Relaxed crystal structures

BiSc6Te4 (Cmcm), relaxed in r2SCAN:
{"group": "Cmcm", "cell": {"a": 4.046, "b": 13.454, "c": 21.088}, "sites": [["Bi", "4c", 0, 0.1593, 0.25], ["Sc", "4a", 0, 0, 0], ["Sc", "4c", 0, 0.8283, 0.25], ["Sc", "8f", 0, 0.2434, 0.1184], ["Sc", "8f", 0, 0.4606, 0.6733], ["Te", "8f", 0, 0.0986, 0.6222], ["Te", "8f", 0, 0.3619, 0.5456]]}

Y6BiSe4 (Cmcm), relaxed in r2SCAN:
{"group": "Cmcm", "cell": {"a": 4.106, "b": 13.283, "c": 20.831}, "sites": [["Bi", "4c", 0, 0.1706, 0.25], ["Y", "4a", 0, 0, 0], ["Y", "4c", 0, 0.8474, 0.25], ["Y", "8f", 0, 0.2679, 0.095], ["Y", "8f", 0, 0.4514, 0.6622], ["Se", "8f", 0, 0.0881, 0.6225], ["Se", "8f", 0, 0.3582, 0.5364]]}
